Relaxed surfaces of GaCuS2 (Pca21)

Miller indices refer to the conventional cell with roughly a = 6.5 Å, b = 7.5 Å, c = 12.3 Å. A slab's termination, or an adsorbate's site, needn't be the most stable one. Unless it was free, the lattice is the bulk crystal's, which may come from another functional.

A (010) slab (16 Cu, 16 Ga and 32 S atoms), relaxed in r2SCAN:
64
Lattice="6.45 0 0 0 12.2871 0 0 0 27.2806" pbc="T T F"
S 4.899 0.729 6.734
S 4.776 6.873 6.734
S 0.58 3.881 7.091
S 2.645 10.025 7.091
Cu 5.117 2.744 7.549
Cu 4.558 8.887 7.549
Ga 0.093 6.005 7.63
Ga 3.132 12.148 7.63
Cu 5.751 0.12 8.767
Cu 3.924 6.264 8.767
S 1.56 0.819 8.949
Ga 1.647 3.121 8.942
S 1.665 6.963 8.949
Ga 1.578 9.264 8.942
S 3.802 3.905 8.95
S 5.873 10.049 8.95
Cu 2.68 0.035 10.795
S 4.845 0.824 10.795
Ga 4.866 3.122 10.825
S 0.577 3.879 10.842
Cu 0.545 6.178 10.795
S 4.83 6.967 10.795
Ga 4.809 9.265 10.825
S 2.648 10.023 10.842
Ga 5.88 0.033 12.687
S 1.6 0.797 12.704
Cu 1.65 3.074 12.702
S 3.808 3.875 12.705
Ga 3.795 6.176 12.687
S 1.625 6.941 12.704
Cu 1.575 9.218 12.702
S 5.867 10.019 12.705
Ga 2.655 0.033 14.594
S 4.825 0.797 14.577
Cu 4.875 3.074 14.578
S 0.583 3.875 14.575
Ga 0.57 6.176 14.594
S 4.85 6.941 14.577
Cu 4.8 9.218 14.578
S 2.642 10.019 14.575
S 3.802 3.879 16.438
S 5.873 10.023 16.438
Cu 5.905 0.035 16.485
S 1.62 0.824 16.486
Ga 1.641 3.122 16.455
Cu 3.77 6.178 16.485
S 1.605 6.967 16.486
Ga 1.584 9.265 16.455
S 4.785 0.819 18.332
Ga 4.872 3.121 18.339
S 0.577 3.905 18.33
S 4.89 6.963 18.332
Ga 4.803 9.264 18.339
S 2.648 10.049 18.33
Cu 2.526 0.12 18.514
Cu 0.699 6.264 18.514
Cu 1.892 2.744 19.732
Ga 3.318 6.005 19.651
Cu 1.333 8.887 19.732
Ga 6.357 12.148 19.651
S 3.805 3.881 20.189
S 5.87 10.025 20.189
S 1.674 0.729 20.546
S 1.551 6.873 20.546

A (010) slab (16 Cu, 16 Ga and 32 S atoms), relaxed in r2SCAN:
64
Lattice="6.45 0 0 0 12.2871 0 0 0 27.3011" pbc="T T F"
S 0.592 3.954 6.826
S 2.633 10.098 6.826
S 4.93 0.807 7.057
S 4.745 6.951 7.057
Ga 5.296 2.955 7.613
Cu 0.247 6.006 7.571
Ga 4.38 9.098 7.613
Cu 2.978 12.149 7.571
Cu 1.419 3.11 8.764
Cu 1.806 9.254 8.764
S 3.685 3.816 8.946
Ga 3.805 6.105 8.944
S 5.99 9.96 8.946
Ga 5.871 12.248 8.944
S 1.561 0.829 8.995
S 1.664 6.972 8.995
S 4.835 0.773 10.84
Cu 4.84 3.06 10.805
S 0.562 3.879 10.825
S 4.84 6.917 10.84
Cu 4.835 9.204 10.805
S 2.663 10.023 10.825
Ga 2.661 0.041 10.855
Ga 0.564 6.185 10.855
Cu 5.912 0.008 12.719
S 1.607 0.803 12.733
Ga 1.613 3.097 12.708
S 3.777 3.856 12.703
Cu 3.763 6.152 12.719
S 1.618 6.947 12.733
Ga 1.612 9.24 12.708
S 5.898 10 12.703
Cu 2.687 0.008 14.583
S 4.832 0.803 14.568
Ga 4.839 3.097 14.593
S 0.552 3.856 14.599
Cu 0.538 6.152 14.583
S 4.843 6.947 14.568
Ga 4.837 9.24 14.593
S 2.673 10 14.599
Ga 5.886 0.041 16.447
Ga 3.789 6.185 16.447
S 1.61 0.773 16.461
Cu 1.615 3.06 16.496
S 3.787 3.879 16.476
S 1.615 6.917 16.461
Cu 1.61 9.204 16.496
S 5.888 10.023 16.476
S 4.786 0.829 18.306
S 4.889 6.972 18.306
S 0.46 3.816 18.355
Ga 0.58 6.105 18.357
S 2.765 9.96 18.355
Ga 2.646 12.248 18.357
Cu 4.644 3.11 18.537
Cu 5.031 9.254 18.537
Ga 2.07 2.955 19.688
Cu 3.472 6.006 19.73
Ga 1.155 9.098 19.688
Cu 6.203 12.149 19.73
S 1.705 0.807 20.244
S 1.52 6.951 20.244
S 3.817 3.954 20.475
S 5.858 10.098 20.475

A (110) slab (24 Cu, 24 Ga and 48 S atoms), relaxed in r2SCAN:
96
Lattice="9.8991 0 0 0 12.2871 0 0 0 28.4375" pbc="T T F"
S 1.734 2.335 6.924
S 4.125 11.479 7.343
Cu 2.232 0.303 7.531
S 3.875 5.361 7.503
Cu 3.514 3.191 7.932
S 6.135 8.334 7.926
Cu 4.16 9.393 8.033
S 8.169 2.268 8.219
Ga 5.615 6.257 8.511
Ga 0.414 3.032 8.56
S 0.293 5.335 8.579
S 0.52 11.533 8.697
Cu 8.411 0.174 8.883
S 2.496 8.326 9.044
Ga 2.351 5.983 9.112
Ga 0.606 9.421 9.423
Ga 4.646 12.203 9.36
S 4.71 2.229 9.536
Ga 6.836 2.931 9.899
Ga 6.763 9.205 9.939
S 6.863 5.252 10.034
S 6.778 11.464 9.974
Cu 8.988 6.035 10.346
S 8.85 8.332 10.421
S 1.123 2.368 10.716
Ga 1.224 0.112 10.757
Cu 3.271 3.068 11.115
Cu 3.182 9.236 11.066
S 3.293 11.514 11.148
S 3.213 5.355 11.16
Cu 5.361 6.122 11.516
S 5.334 8.429 11.562
S 7.533 2.264 11.994
Cu 7.54 12.257 11.978
Cu 9.638 3.078 12.385
S 9.62 5.352 12.427
Cu 9.646 9.246 12.373
S 9.691 11.53 12.36
Ga 1.839 6.12 12.828
S 1.861 8.427 12.814
S 3.98 2.286 13.174
Cu 3.998 12.275 13.193
Ga 6.098 3.058 13.58
S 6.071 5.358 13.59
Ga 6.078 9.197 13.607
S 6.107 11.488 13.589
Ga 8.184 6.142 14.028
S 8.202 8.444 14.016
Ga 0.5 -0.001 14.409
S 0.482 2.3 14.422
Ga 2.605 3.053 14.831
S 2.577 5.345 14.849
S 2.613 11.501 14.848
Ga 2.586 9.202 14.857
Cu 4.686 6.132 15.244
S 4.704 8.43 15.263
S 6.822 2.283 15.624
Ga 6.845 12.263 15.609
S 8.962 11.496 16.011
Cu 8.936 3.103 16.064
S 8.891 5.386 16.077
Cu 8.944 9.221 16.053
S 1.15 8.408 16.443
Cu 1.144 6.113 16.459
S 3.35 2.286 16.875
Cu 3.323 12.266 16.922
S 5.391 5.37 17.289
Cu 5.412 9.212 17.322
S 5.471 11.498 17.277
Cu 5.501 3.093 17.371
Ga 7.46 6.256 17.681
S 7.56 8.511 17.721
S 9.732 2.188 18.016
Cu 9.594 12.179 18.091
S 1.821 11.395 18.404
Ga 1.921 3.062 18.499
S 1.905 5.32 18.464
Ga 1.848 9.075 18.539
S 3.974 8.372 18.902
Ga 8.078 3.277 19.015
Ga 4.038 6.059 19.078
Ga 6.333 12.127 19.325
S 6.187 2.182 19.394
Cu 0.273 6.317 19.554
S 8.164 5.39 19.741
Ga 3.069 0.114 19.926
Ga 8.27 9.175 19.877
S 8.39 11.479 19.859
S 0.514 8.412 20.218
Cu 4.523 3.249 20.405
S 2.548 2.19 20.512
Cu 5.17 9.335 20.506
Cu 6.451 6.447 20.907
S 4.809 11.505 20.934
S 4.558 5.335 21.094
S 6.949 8.478 21.513

A (320) slab (48 Cu, 48 Ga and 96 S atoms), relaxed in r2SCAN:
192
Lattice="12.2871 0 0 0 25.9597 0 0 0 25.3763" pbc="T T F"
S 5.236 24.268 6.761
S 11.462 4.667 6.868
S 2.307 7.088 6.948
S 8.247 22.036 6.921
S 2.21 0.441 7.051
S 8.32 2.55 7.067
S 5.361 4.848 7.106
S 11.524 24.064 7.08
Cu 0.264 6.5 7.45
Cu 9.379 4.479 7.563
Cu 3.202 5.166 7.569
Ga 3.196 24.517 7.617
Cu 0.096 0.044 7.658
Ga 6.279 2.984 7.825
Ga 6.271 22.563 7.756
Ga 9.499 23.621 7.883
Ga 12.166 3.789 8.758
S 8.321 5.955 8.846
Ga 3.017 8.091 8.8
S 5.323 8.2 8.816
S 11.492 14.441 8.805
S 2.327 16.804 8.848
S 8.595 18.912 8.83
Cu 9.304 21.147 8.83
Cu 6.045 25.098 8.792
S 5.231 1.345 8.93
Ga 9.189 1.489 8.883
Ga 2.913 1.569 8.942
S 11.444 1.551 8.934
S 2.212 3.689 8.905
S 11.521 7.969 8.914
S 2.256 10.261 8.867
S 11.533 20.884 8.87
S 2.272 23.039 8.945
S 8.353 25.267 8.941
Ga 5.98 6.085 8.961
S 8.377 12.359 8.992
S 5.39 14.627 8.993
Ga 12.222 22.946 8.979
S 5.408 20.987 9.084
Cu 0.237 16.318 9.389
Cu 0.159 9.91 9.48
Cu 9.403 14.312 9.508
Cu 3.228 14.877 9.493
Cu 6.524 19.05 9.486
Cu 3.282 21.184 9.514
Ga 9.403 7.749 9.594
Ga 6.288 12.715 9.634
Cu 6.091 2.634 10.633
Cu 12.25 0.406 10.734
S 8.405 2.628 10.717
Cu 9.214 4.85 10.696
Ga 12.201 13.542 10.682
Ga 2.967 17.698 10.745
Ga 9.208 17.907 10.706
S 2.256 0.401 10.8
Cu 3.067 4.796 10.751
S 5.352 4.813 10.776
S 11.501 4.759 10.762
Ga 0.099 6.882 10.802
S 2.356 6.973 10.772
Cu 6.03 9.053 10.784
Ga 2.928 11.258 10.77
Ga 9.211 11.325 10.846
S 2.239 13.423 10.842
S 11.505 17.774 10.824
Cu 12.161 19.963 10.825
Cu 3.057 24.204 10.789
S 5.348 24.212 10.827
Cu 9.236 24.234 10.811
S 11.518 24.198 10.825
S 8.328 9.177 10.891
S 5.249 11.204 10.876
S 11.475 11.305 10.882
Ga 6.123 15.749 10.858
S 8.402 15.744 10.875
S 5.294 17.864 10.88
S 2.196 19.903 10.923
S 8.417 22.086 10.895
Ga 6.142 22.062 11.037
S 11.454 1.556 12.544
Ga 3.05 1.576 12.628
S 5.345 1.582 12.589
Ga 9.153 1.581 12.618
Cu 0.018 3.685 12.627
S 2.306 3.706 12.636
S 8.41 5.819 12.636
Cu 6.09 12.395 12.633
Ga 6.097 5.869 12.709
S 11.503 7.947 12.651
Cu 3.076 7.983 12.708
S 5.351 8.024 12.689
Cu 9.204 7.996 12.671
S 2.251 10.143 12.68
Cu 12.234 10.147 12.743
S 8.394 12.4 12.696
Cu 3.06 14.547 12.705
S 11.494 14.518 12.687
S 5.36 14.595 12.725
Cu 9.22 14.559 12.669
S 2.267 16.723 12.74
Ga 12.241 16.673 12.667
S 8.45 18.836 12.74
Cu 6.162 18.857 12.749
Ga 9.193 20.967 12.748
S 2.276 23.143 12.698
Ga 12.257 23.101 12.697
Ga 6.113 25.401 12.679
S 8.419 25.359 12.679
Ga 3.01 20.961 12.759
S 5.31 20.986 12.832
S 11.489 20.96 12.787
Ga 12.286 0.48 14.339
S 2.273 0.456 14.481
S 8.339 2.64 14.454
S 11.438 4.678 14.496
S 2.259 6.798 14.502
Ga 12.267 6.794 14.519
S 8.382 9.12 14.535
Ga 3.068 11.217 14.53
S 5.331 11.237 14.495
S 11.392 11.339 14.501
S 2.184 13.366 14.486
S 11.492 24.29 14.55
Cu 6.018 2.579 14.552
S 5.362 4.768 14.552
Ga 9.111 4.844 14.632
Ga 9.072 11.284 14.606
Cu 12.174 13.489 14.592
S 8.499 15.57 14.604
Ga 6.242 15.66 14.575
Cu 9.21 17.746 14.625
S 11.496 17.729 14.601
S 5.357 17.783 14.614
Cu 6.106 22.137 14.642
S 8.399 22.141 14.576
Cu 3.093 24.268 14.566
S 5.375 24.304 14.551
Cu 9.2 24.299 14.587
Ga 3.064 4.635 14.67
Ga 6.058 9.001 14.695
Cu 3.071 17.692 14.68
S 2.262 19.914 14.659
Cu 12.235 19.908 14.743
Ga 0.145 9.828 15.743
Ga 3.26 14.793 15.783
Cu 9.425 1.359 15.862
Cu 0.381 3.492 15.89
Cu 9.372 7.665 15.884
Cu 3.259 8.23 15.868
Cu 6.302 12.632 15.896
Cu 6.38 6.225 15.987
S 11.552 1.555 16.292
S 11.533 7.915 16.383
S 2.234 10.183 16.384
Ga 12.123 16.457 16.415
S 5.301 20.991 16.442
Ga 9.057 20.974 16.435
S 11.375 21.198 16.446
S 2.209 23.235 16.435
S 8.416 25.463 16.431
Ga 6.078 25.556 16.397
Cu 3.161 1.396 16.546
S 5.389 1.659 16.506
S 2.452 3.63 16.546
S 8.471 5.739 16.528
S 8.399 12.281 16.509
S 5.378 14.573 16.463
S 2.177 16.588 16.531
S 8.355 18.853 16.472
Ga 3.046 21.053 16.494
S 5.349 8.101 16.571
S 11.467 14.343 16.56
Ga 9.161 14.452 16.576
Ga 6.022 18.754 16.618
Cu 12.188 23.404 16.584
Ga 3.355 24.881 17.493
Ga 0.135 19.559 17.551
Ga 0.128 25.94 17.62
Cu 6.24 22.498 17.719
Cu 9.345 17.376 17.807
Cu 3.235 18.063 17.814
Ga 9.34 23.985 17.76
Cu 6.408 16.043 17.926
S 11.504 17.695 18.27
S 2.176 19.992 18.309
S 8.353 22.101 18.325
S 5.38 24.438 18.297
S 8.451 15.454 18.428
S 2.103 0.507 18.455
S 5.318 17.875 18.509
S 11.38 24.234 18.616

A (012) slab (24 Cu, 24 Ga and 48 S atoms), relaxed in r2SCAN with the first 32 atoms held:
96
Lattice="6.45 0 0 0 19.4043 0 0 0 27.8002" pbc="T T F"
Cu 1.59 3.127 11.834
Cu 5.906 8.002 11.825
Cu 1.635 12.829 11.834
Cu 3.769 17.704 11.825
S 4.845 0.237 12.396
S 2.653 5.085 12.409
S 4.83 9.939 12.396
S 0.572 14.788 12.409
Cu 4.815 4.584 13.026
Cu 2.681 9.439 13.001
Cu 4.86 14.286 13.026
Cu 0.544 19.141 13.001
S 1.633 1.681 13.597
S 5.891 6.536 13.594
S 1.592 11.383 13.597
S 3.784 16.238 13.594
Ga 3.799 1.199 14.192
Ga 1.597 6.056 14.194
Ga 5.876 10.901 14.192
Ga 1.628 15.758 14.194
S 4.858 3.142 14.793
S 2.666 7.996 14.788
S 4.817 12.844 14.793
S 0.559 17.698 14.788
Ga 0.574 2.654 15.383
Ga 4.822 7.503 15.378
Ga 2.651 12.356 15.383
Ga 4.853 17.205 15.378
S 1.62 4.605 15.97
S 5.878 9.444 15.975
S 1.605 14.308 15.97
S 3.797 19.146 15.975
S 4.9 4.446 7.354
S 0.573 9.286 7.383
S 4.775 14.148 7.354
S 2.652 18.988 7.383
Cu 5.46 2.46 7.831
Cu 4.215 12.162 7.831
Cu 1.114 7.304 7.885
Cu 2.111 17.007 7.885
Cu 3.154 3.734 8.521
Cu 0.071 13.436 8.521
Cu 5.291 8.583 8.608
Cu 4.384 18.285 8.608
S 5.863 0.631 8.855
S 1.612 5.471 8.858
S 3.812 10.333 8.855
S 1.613 15.173 8.858
Ga 1.665 0.208 9.3
Ga 5.821 4.999 9.34
Ga 1.56 9.91 9.3
Ga 3.854 14.702 9.34
S 2.648 2.183 10.043
S 0.577 11.885 10.043
S 4.828 6.979 10.053
S 4.847 16.681 10.053
Ga 4.814 1.691 10.638
Ga 2.638 6.561 10.633
Ga 4.861 11.393 10.638
Ga 0.587 16.264 10.633
S 5.871 3.628 11.218
S 1.609 8.53 11.185
S 3.804 13.33 11.218
S 1.616 18.232 11.185
Cu 3.776 4.117 16.577
Cu 1.593 8.928 16.629
Cu 5.899 13.819 16.577
Cu 1.632 18.63 16.629
S 0.577 1.203 17.163
S 4.809 6.079 17.165
S 2.648 10.905 17.163
S 4.866 15.781 17.165
Cu 4.886 0.63 17.816
Cu 0.461 5.417 17.796
Cu 4.789 10.332 17.816
Cu 2.764 15.12 17.796
S 3.741 2.574 18.274
S 1.596 7.399 18.32
S 5.934 12.276 18.274
S 1.629 17.101 18.32
Ga 1.56 2.162 19.022
Ga 3.794 7.036 19.025
Ga 1.665 11.864 19.022
Ga 5.881 16.738 19.025
Ga 4.841 3.992 19.594
Ga 0.498 8.878 19.579
Ga 4.834 13.694 19.594
Ga 2.727 18.58 19.579
S 0.598 4.106 19.673
S 4.741 9.002 19.66
S 2.627 13.808 19.673
S 4.934 18.704 19.66
S 1.651 0.699 20.708
S 3.816 5.556 20.707
S 1.574 10.402 20.708
S 5.86 15.258 20.707
